Relaxed structures: P63/mmc Ti3AlC2(0001) on I4/mmm Sr2TiO4(001)

9 cells of Ti3AlC2(0001) on 5 of Sr2TiO4(001), with [1-100] along [1-10]; the film is strained by +3.3% and −0.6% in the plane and −0.7% along its normal. The learned potential PET-MAD placed the film on the substrate, for up to three pairs of terminations. DFT then relaxed up to 6 Å on each side of the interface, with the rest of the substrate held and the rest of the film rigid, and the same atoms of each slab alone.

The interface (18 Al, 36 C, 60 O, 30 Sr and 69 Ti atoms), relaxed in r2SCAN+rVV10:
213
Lattice="3.8813 3.8813 0 -11.6439 7.7626 0 0 0 50.4" pbc="T T F"
O -3.888 3.88 7.452
O -0.007 3.88 7.452
O 3.875 3.88 7.452
O -7.769 7.762 7.452
O -3.888 7.762 7.452
Sr -1.936 1.946 7.619
Sr 1.946 1.946 7.619
Sr -5.817 5.828 7.619
Sr -1.936 5.828 7.619
Sr -5.817 9.709 7.619
Ti 0.002 0.004 9.392
O -0.003 1.942 9.404
Ti -3.879 3.885 9.392
O -1.944 3.882 9.406
Ti 0.002 3.885 9.392
O 1.937 3.883 9.406
O -7.766 5.823 9.404
O -3.884 5.823 9.404
O -0.003 5.823 9.404
O -9.707 7.764 9.406
Ti -7.76 7.767 9.392
O -5.825 7.764 9.406
Ti -3.879 7.767 9.392
O -1.944 7.764 9.406
O -7.766 9.704 9.404
Sr -1.939 1.944 11.251
Sr 1.942 1.944 11.251
Sr -5.82 5.825 11.251
Sr -1.939 5.825 11.251
Sr -5.82 9.706 11.251
O -3.886 3.882 11.405
O -0.005 3.882 11.405
O 3.876 3.882 11.405
O -7.768 7.763 11.405
O -3.886 7.763 11.405
O -1.941 1.941 13.718
O 1.941 1.941 13.718
O -5.822 5.822 13.718
O -1.941 5.822 13.718
O -5.822 9.703 13.718
Sr 0 0 13.877
Sr -3.881 3.881 13.877
Sr 0 3.881 13.877
Sr -7.763 7.763 13.877
Sr -3.881 7.763 13.877
Ti -1.941 1.941 15.708
O 0 1.941 15.708
Ti 1.941 1.941 15.708
O -5.822 3.881 15.708
O -1.941 3.881 15.708
O 1.941 3.881 15.708
O -7.763 5.822 15.708
Ti -5.822 5.822 15.708
O -3.881 5.822 15.708
Ti -1.941 5.822 15.708
O 0 5.822 15.708
O -9.703 7.763 15.708
O -5.822 7.763 15.708
O -7.763 9.703 15.708
Ti -5.822 9.703 15.708
Sr 0 0 17.539
Sr -3.881 3.881 17.539
Sr 0 3.881 17.539
Sr -7.763 7.763 17.539
Sr -3.881 7.763 17.539
O -1.941 1.941 17.698
O 1.941 1.941 17.698
O -5.822 5.822 17.698
O -1.941 5.822 17.698
O -5.822 9.703 17.698
O -3.836 3.928 20.011
O 0.023 3.919 19.989
O -11.607 7.787 19.99
O -7.717 7.809 20.01
O -3.865 7.78 19.979
Sr -1.906 1.962 20.166
Sr 1.96 1.976 20.165
Sr -5.806 5.84 20.172
Sr -1.89 5.862 20.154
Sr -5.782 9.754 20.154
Ti -3.855 7.79 21.843
Ti -3.815 3.933 21.906
Ti 0.026 3.936 21.879
Ti -11.591 7.79 21.88
Ti -7.712 7.83 21.905
O 0.035 1.98 22.108
O -5.79 3.931 22.099
O 1.978 3.917 22.117
O -7.717 5.855 22.092
O 0.051 5.872 22.113
O -9.654 7.815 22.12
O -1.887 3.933 22.196
O -3.839 5.873 22.185
O -5.772 7.803 22.189
O -7.71 9.758 22.189
Sr -1.824 1.904 23.898
Sr 1.902 2.059 23.896
Sr -5.847 5.801 23.935
Sr -1.892 5.985 23.868
Sr -5.659 9.752 23.869
O -5.555 3.964 25.637
O -7.685 6.096 25.637
O -4.644 7.005 25.625
O -0.287 2.623 25.651
O 2.616 3.598 25.652
Ti 0.034 0.993 26.833
Ti 0.985 3.922 26.833
Ti -3.361 8.29 26.819
Ti -1.884 3.217 26.902
Ti -4.241 5.33 26.852
Ti -1.12 6.342 26.915
Ti -9.191 6.649 26.917
Ti -6.323 7.41 26.852
Ti -8.434 9.769 26.902
C -3.718 3.619 27.95
C -0.71 4.48 27.949
C -7.171 10.94 27.949
C -1.586 1.46 27.963
C 1.453 2.302 27.962
C -5.894 5.756 27.975
C -2.877 6.609 27.962
C -8.032 7.933 27.95
C -5.042 8.773 27.962
Ti -2.435 4.913 29.224
Ti 0.59 5.764 29.222
Ti -4.591 7.058 29.239
Ti -9.766 8.359 29.222
Ti -6.737 9.215 29.224
Ti -0.267 2.742 29.255
Ti 2.737 3.621 29.255
Ti -5.465 4.052 29.256
Ti -7.599 6.185 29.256
C 0.159 1.027 30.521
C -1.998 3.187 30.529
C 1.021 4.047 30.52
C -4.155 5.338 30.526
C -1.131 6.204 30.528
C -9.328 6.638 30.528
C -6.312 7.495 30.527
C -3.295 8.355 30.522
C -8.463 9.652 30.529
Ti -1.571 1.453 31.587
Ti 1.448 2.316 31.587
Ti -3.728 3.609 31.587
Ti -0.709 4.472 31.587
Ti -5.884 5.766 31.587
Ti -2.865 6.628 31.587
Ti -8.04 7.922 31.587
Ti -5.021 8.784 31.587
Ti -7.178 10.941 31.587
Al -0.28 2.742 33.861
Al 2.739 3.605 33.861
Al -5.455 4.036 33.861
Al -2.437 4.899 33.861
Al 0.582 5.761 33.861
Al -7.612 6.192 33.861
Al -4.593 7.055 33.861
Al -9.768 8.348 33.861
Al -6.749 9.211 33.861
Ti -1.571 1.453 36.135
Ti 1.447 2.316 36.135
Ti -3.728 3.609 36.135
Ti -0.709 4.472 36.135
Ti -5.884 5.766 36.135
Ti -2.865 6.628 36.135
Ti -8.04 7.922 36.135
Ti -5.021 8.784 36.135
Ti -7.178 10.941 36.135
C 0.157 1.025 37.197
C -1.999 3.181 37.197
C 1.02 4.044 37.197
C -4.155 5.338 37.197
C -1.137 6.2 37.197
C -9.331 6.631 37.197
C -6.312 7.494 37.197
C -3.293 8.356 37.197
C -8.468 9.65 37.197
Ti -0.276 2.75 38.478
Ti 2.743 3.613 38.478
Ti -5.451 4.044 38.478
Ti -2.432 4.907 38.478
Ti 0.587 5.769 38.478
Ti -7.607 6.2 38.478
Ti -4.588 7.063 38.478
Ti -9.764 8.357 38.478
Ti -6.745 9.219 38.478
C -1.57 1.454 39.755
C 1.449 2.316 39.755
C -3.727 3.61 39.755
C -0.708 4.473 39.755
C -5.883 5.766 39.755
C -2.864 6.629 39.755
C -8.039 7.923 39.755
C -5.02 8.785 39.755
C -7.177 10.941 39.755
Ti 0.157 1.027 40.825
Ti -1.999 3.183 40.825
Ti 1.02 4.046 40.825
Ti -4.155 5.339 40.825
Ti -1.137 6.202 40.825
Ti -9.331 6.633 40.825
Ti -6.312 7.496 40.825
Ti -3.293 8.358 40.825
Ti -8.468 9.652 40.825
Al -0.248 2.768 43.053
Al 2.771 3.631 43.053
Al -5.423 4.062 43.053
Al -2.404 4.925 43.053
Al 0.615 5.787 43.053
Al -7.579 6.218 43.053
Al -4.56 7.081 43.053
Al -9.735 8.375 43.053
Al -6.717 9.237 43.053

The strained slab of P63/mmc Ti3AlC2(0001) alone (18 Al, 36 C and 54 Ti atoms), relaxed in r2SCAN+rVV10:
108
Lattice="3.8813 3.8813 0 -11.6439 7.7626 0 0 0 30.24" pbc="T T F"
Ti 0.257 1.131 7.049
Ti -1.899 3.287 7.049
Ti 1.119 4.15 7.049
Ti -4.056 5.443 7.049
Ti -1.037 6.306 7.049
Ti -9.231 6.737 7.049
Ti -6.212 7.6 7.049
Ti -3.193 8.463 7.049
Ti -8.368 9.756 7.049
C -1.475 1.554 8.042
C 1.543 2.417 8.042
C -3.632 3.711 8.042
C -0.613 4.573 8.042
C -5.788 5.867 8.042
C -2.769 6.729 8.042
C -7.944 8.023 8.042
C -4.926 8.886 8.042
C -7.082 11.042 8.042
Ti -0.179 2.85 9.372
Ti 2.84 3.713 9.372
Ti -5.354 4.144 9.372
Ti -2.335 5.006 9.372
Ti 0.683 5.869 9.372
Ti -7.511 6.3 9.372
Ti -4.492 7.163 9.372
Ti -9.667 8.457 9.372
Ti -6.648 9.319 9.372
C 0.254 1.127 10.642
C -1.903 3.283 10.642
C 1.116 4.145 10.642
C -4.059 5.439 10.642
C -1.04 6.302 10.642
C -9.234 6.733 10.642
C -6.215 7.596 10.642
C -3.196 8.458 10.642
C -8.371 9.752 10.642
Ti -1.476 1.553 11.701
Ti 1.542 2.415 11.701
Ti -3.633 3.709 11.701
Ti -0.614 4.572 11.701
Ti -5.789 5.865 11.701
Ti -2.77 6.728 11.701
Ti -7.945 8.022 11.701
Ti -4.926 8.884 11.701
Ti -7.083 11.04 11.701
Al -0.185 2.842 13.974
Al 2.834 3.704 13.974
Al -5.36 4.136 13.974
Al -2.342 4.998 13.974
Al 0.677 5.861 13.974
Al -7.517 6.292 13.974
Al -4.498 7.154 13.974
Al -9.673 8.448 13.974
Al -6.654 9.311 13.974
Ti -1.476 1.553 16.248
Ti 1.542 2.415 16.248
Ti -3.633 3.709 16.248
Ti -0.614 4.572 16.248
Ti -5.789 5.865 16.248
Ti -2.77 6.728 16.248
Ti -7.945 8.022 16.248
Ti -4.926 8.884 16.248
Ti -7.083 11.04 16.248
C 0.252 1.125 17.31
C -1.904 3.281 17.31
C 1.115 4.144 17.31
C -4.061 5.437 17.31
C -1.042 6.3 17.31
C -9.236 6.731 17.31
C -6.217 7.594 17.31
C -3.198 8.456 17.31
C -8.373 9.75 17.31
Ti -0.181 2.85 18.592
Ti 2.838 3.713 18.592
Ti -5.356 4.144 18.592
Ti -2.337 5.006 18.592
Ti 0.682 5.869 18.592
Ti -7.512 6.3 18.592
Ti -4.494 7.163 18.592
Ti -9.669 8.456 18.592
Ti -6.65 9.319 18.592
C -1.475 1.554 19.869
C 1.544 2.416 19.869
C -3.632 3.71 19.869
C -0.613 4.572 19.869
C -5.788 5.866 19.869
C -2.769 6.729 19.869
C -7.944 8.022 19.869
C -4.925 8.885 19.869
C -7.082 11.041 19.869
Ti 0.252 1.126 20.938
Ti -1.904 3.283 20.938
Ti 1.115 4.145 20.938
Ti -4.06 5.439 20.938
Ti -1.042 6.302 20.938
Ti -9.236 6.733 20.938
Ti -6.217 7.595 20.938
Ti -3.198 8.458 20.938
Ti -8.373 9.752 20.938
Al -0.153 2.868 23.167
Al 2.866 3.731 23.167
Al -5.328 4.162 23.167
Al -2.309 5.024 23.167
Al 0.71 5.887 23.167
Al -7.484 6.318 23.167
Al -4.465 7.181 23.167
Al -9.64 8.474 23.167
Al -6.622 9.337 23.167

The interface (18 Al, 36 C, 60 O, 30 Sr and 69 Ti atoms), relaxed in r2SCAN+rVV10:
213
Lattice="3.8813 3.8813 0 -11.6439 7.7626 0 0 0 50.4" pbc="T T F"
O -3.888 3.88 7.524
O -0.007 3.88 7.524
O 3.875 3.88 7.524
O -7.769 7.762 7.524
O -3.888 7.762 7.524
Sr -1.936 1.946 7.691
Sr 1.946 1.946 7.691
Sr -5.817 5.828 7.691
Sr -1.936 5.828 7.691
Sr -5.817 9.709 7.691
Ti 0.002 0.004 9.464
O -0.003 1.942 9.476
Ti -3.879 3.885 9.464
O -1.944 3.882 9.478
Ti 0.002 3.885 9.464
O 1.937 3.883 9.478
O -7.766 5.823 9.476
O -3.884 5.823 9.476
O -0.003 5.823 9.476
O -9.707 7.764 9.478
Ti -7.76 7.767 9.464
O -5.825 7.764 9.478
Ti -3.879 7.767 9.464
O -1.944 7.764 9.478
O -7.766 9.704 9.476
Sr -1.939 1.944 11.323
Sr 1.942 1.944 11.323
Sr -5.82 5.825 11.323
Sr -1.939 5.825 11.323
Sr -5.82 9.706 11.323
O -3.886 3.882 11.477
O -0.005 3.882 11.477
O 3.876 3.882 11.477
O -7.768 7.763 11.477
O -3.886 7.763 11.477
O -1.941 1.941 13.79
O 1.941 1.941 13.79
O -5.822 5.822 13.79
O -1.941 5.822 13.79
O -5.822 9.703 13.79
Sr 0 0 13.949
Sr -3.881 3.881 13.949
Sr 0 3.881 13.949
Sr -7.763 7.763 13.949
Sr -3.881 7.763 13.949
Ti -1.941 1.941 15.78
O 0 1.941 15.78
Ti 1.941 1.941 15.78
O -5.822 3.881 15.78
O -1.941 3.881 15.78
O 1.941 3.881 15.78
O -7.763 5.822 15.78
Ti -5.822 5.822 15.78
O -3.881 5.822 15.78
Ti -1.941 5.822 15.78
O 0 5.822 15.78
O -9.703 7.763 15.78
O -5.822 7.763 15.78
O -7.763 9.703 15.78
Ti -5.822 9.703 15.78
Sr 0 0 17.611
Sr -3.881 3.881 17.611
Sr 0 3.881 17.611
Sr -7.763 7.763 17.611
Sr -3.881 7.763 17.611
O -1.941 1.941 17.77
O 1.941 1.941 17.77
O -5.822 5.822 17.77
O -1.941 5.822 17.77
O -5.822 9.703 17.77
O 3.871 3.87 20.038
O -3.908 3.901 20.103
O -0.022 3.923 20.067
O -7.718 7.736 20.068
O -3.859 7.737 20.106
Sr -1.944 1.95 20.24
Sr -1.886 5.776 20.247
Sr -5.867 5.874 20.247
Sr -9.695 9.707 20.228
Sr -5.809 9.696 20.241
Ti -11.636 7.767 21.892
O 0.007 1.91 22.04
Ti -3.885 3.894 21.971
O -9.731 7.764 22.04
Ti -3.865 7.755 21.976
O -1.978 3.894 22.105
Ti 0.008 3.888 22.134
O 1.978 3.888 22.077
O -7.746 5.781 22.113
O -3.886 5.824 22.142
O 0.004 5.867 22.142
Ti -7.753 7.766 22.137
O -5.774 7.763 22.145
O -1.935 7.754 22.144
O -7.754 9.737 22.073
Sr -1.888 1.929 23.881
O 0.011 3.8 23.949
Sr -5.796 5.792 23.935
Sr -1.963 5.839 23.935
Sr -9.694 9.709 23.868
Sr -5.835 9.753 23.882
O -7.843 7.782 23.951
O -3.954 4.042 24.458
O -3.715 7.677 24.458
O -11.616 7.781 24.479
Al -3.922 3.802 26.261
Al -3.954 7.707 26.26
Al -11.568 7.826 26.313
Al 0.942 2.976 26.935
Al -1.001 5.107 26.9
Al -6.528 6.74 26.902
Al -8.654 8.69 26.934
Al -2.063 1.948 26.994
Al -5.797 9.573 26.994
Ti -4.705 6.086 28.938
Ti -1.663 6.923 28.94
Ti -2.528 3.88 28.986
Ti -7.749 5.221 28.987
Ti -0.359 1.739 29.079
Ti 0.497 4.73 29.113
Ti -9.891 7.389 29.08
Ti -6.899 8.246 29.111
Ti -8.991 10.401 29.089
C -5.98 4.781 30.012
C -2.968 5.649 30.013
C -3.846 2.626 30.082
C -0.831 3.463 30.122
C -8.167 6.918 30.122
C -5.123 7.784 30.082
C -10.287 9.107 30.146
C 2.223 4.346 30.157
C -7.284 9.972 30.157
Ti -4.27 4.35 31.344
Ti -3.399 7.361 31.344
Ti -2.115 2.196 31.393
Ti 0.909 3.049 31.413
Ti -1.262 5.214 31.371
Ti -6.416 6.487 31.371
Ti -11.594 7.8 31.412
Ti -8.582 8.657 31.413
Ti -5.553 9.515 31.393
C -0.388 1.755 32.672
C -2.545 3.911 32.672
C 0.474 4.773 32.672
C -7.72 5.205 32.672
C -4.701 6.067 32.672
C -1.682 6.93 32.672
C -9.876 7.361 32.672
C -6.857 8.223 32.672
C -9.013 10.38 32.672
Ti -3.834 2.622 33.732
Ti -0.815 3.484 33.732
Ti 2.204 4.347 33.732
Ti -5.99 4.778 33.732
Ti -2.972 5.641 33.732
Ti -8.147 6.934 33.732
Ti -5.128 7.797 33.732
Ti -10.303 9.091 33.732
Ti -7.284 9.953 33.732
Al -2.103 2.194 36.007
Al 0.915 3.057 36.007
Al -4.26 4.351 36.007
Al -1.241 5.213 36.007
Al -6.416 6.507 36.007
Al -3.397 7.37 36.007
Al -11.591 7.801 36.007
Al -8.572 8.663 36.007
Al -5.553 9.526 36.007
Ti -3.833 2.622 38.282
Ti -0.815 3.484 38.282
Ti 2.204 4.347 38.282
Ti -5.99 4.778 38.282
Ti -2.971 5.641 38.282
Ti -8.146 6.934 38.282
Ti -5.127 7.797 38.282
Ti -10.302 9.091 38.282
Ti -7.284 9.953 38.282
C -0.387 1.756 39.339
C -2.543 3.912 39.339
C 0.476 4.775 39.339
C -7.718 5.206 39.339
C -4.7 6.068 39.339
C -1.681 6.931 39.339
C -9.875 7.362 39.339
C -6.856 8.225 39.339
C -9.012 10.381 39.339
Ti -2.113 2.188 40.601
Ti 0.906 3.05 40.601
Ti -4.27 4.344 40.601
Ti -1.251 5.207 40.601
Ti -6.426 6.5 40.601
Ti -3.407 7.363 40.601
Ti -11.601 7.794 40.601
Ti -8.582 8.657 40.601
Ti -5.563 9.519 40.601
C -3.838 2.617 41.928
C -0.819 3.48 41.928
C 2.2 4.342 41.928
C -5.994 4.774 41.928
C -2.975 5.636 41.928
C -8.15 6.93 41.928
C -5.132 7.792 41.928
C -10.307 9.086 41.928
C -7.288 9.949 41.928
Ti -0.396 1.746 42.908
Ti -2.553 3.903 42.908
Ti 0.466 4.765 42.908
Ti -7.728 5.196 42.908
Ti -4.709 6.059 42.908
Ti -1.69 6.921 42.908
Ti -9.884 7.353 42.908
Ti -6.865 8.215 42.908
Ti -9.022 10.371 42.908

The strained slab of P63/mmc Ti3AlC2(0001) alone (18 Al, 36 C and 54 Ti atoms), relaxed in r2SCAN+rVV10:
108
Lattice="3.8813 3.8813 0 -11.6439 7.7626 0 0 0 30.24" pbc="T T F"
Al -2.11 2.186 7.07
Al 0.909 3.049 7.071
Al -4.266 4.342 7.071
Al -1.248 5.205 7.07
Al -6.423 6.498 7.07
Al -3.404 7.361 7.071
Al -11.598 7.792 7.07
Al -8.579 8.655 7.071
Al -5.56 9.517 7.07
Ti -0.374 1.765 9.293
Ti -2.53 3.921 9.293
Ti 0.488 4.784 9.293
Ti -7.705 5.215 9.293
Ti -4.687 6.077 9.292
Ti -1.668 6.94 9.292
Ti -9.862 7.371 9.293
Ti -6.843 8.234 9.293
Ti -8.999 10.39 9.293
C -3.821 2.631 10.366
C -0.802 3.494 10.366
C 2.216 4.356 10.366
C -5.977 4.787 10.366
C -2.959 5.65 10.366
C -8.134 6.944 10.366
C -5.115 7.806 10.366
C -10.29 9.1 10.366
C -7.271 9.962 10.366
Ti -2.098 2.198 11.642
Ti 0.921 3.061 11.642
Ti -4.254 4.354 11.642
Ti -1.235 5.217 11.642
Ti -6.411 6.511 11.642
Ti -3.392 7.373 11.642
Ti -11.586 7.804 11.642
Ti -8.567 8.667 11.642
Ti -5.548 9.53 11.642
C -0.376 1.764 12.931
C -2.532 3.921 12.931
C 0.486 4.783 12.931
C -7.708 5.214 12.931
C -4.689 6.077 12.931
C -1.67 6.939 12.931
C -9.864 7.371 12.931
C -6.845 8.233 12.931
C -9.001 10.389 12.931
Ti -3.822 2.632 13.992
Ti -0.803 3.494 13.992
Ti 2.216 4.357 13.992
Ti -5.978 4.788 13.992
Ti -2.959 5.65 13.992
Ti -8.134 6.944 13.992
Ti -5.116 7.807 13.992
Ti -10.291 9.1 13.992
Ti -7.272 9.963 13.992
Al -2.091 2.204 16.267
Al 0.927 3.067 16.267
Al -4.248 4.361 16.267
Al -1.229 5.223 16.267
Al -6.404 6.517 16.267
Al -3.385 7.379 16.267
Al -11.579 7.811 16.267
Al -8.56 8.673 16.267
Al -5.541 9.536 16.267
Ti -3.821 2.631 18.542
Ti -0.803 3.494 18.542
Ti 2.216 4.357 18.542
Ti -5.978 4.788 18.542
Ti -2.959 5.65 18.542
Ti -8.134 6.944 18.542
Ti -5.115 7.807 18.542
Ti -10.29 9.1 18.542
Ti -7.271 9.963 18.542
C -0.375 1.766 19.599
C -2.531 3.922 19.599
C 0.488 4.784 19.599
C -7.706 5.216 19.599
C -4.688 6.078 19.599
C -1.669 6.941 19.599
C -9.863 7.372 19.599
C -6.844 8.235 19.599
C -9 10.391 19.599
Ti -2.101 2.198 20.861
Ti 0.918 3.06 20.861
Ti -4.257 4.354 20.861
Ti -1.239 5.217 20.861
Ti -6.414 6.51 20.861
Ti -3.395 7.373 20.861
Ti -11.589 7.804 20.861
Ti -8.57 8.666 20.861
Ti -5.551 9.529 20.861
C -3.826 2.627 22.188
C -0.807 3.49 22.188
C 2.212 4.352 22.188
C -5.982 4.783 22.188
C -2.963 5.646 22.188
C -8.138 6.939 22.188
C -5.12 7.802 22.188
C -10.295 9.096 22.188
C -7.276 9.958 22.188
Ti -0.384 1.756 23.168
Ti -2.541 3.912 23.168
Ti 0.478 4.775 23.168
Ti -7.716 5.206 23.168
Ti -4.697 6.069 23.168
Ti -1.678 6.931 23.168
Ti -9.872 7.362 23.168
Ti -6.853 8.225 23.168
Ti -9.009 10.381 23.168
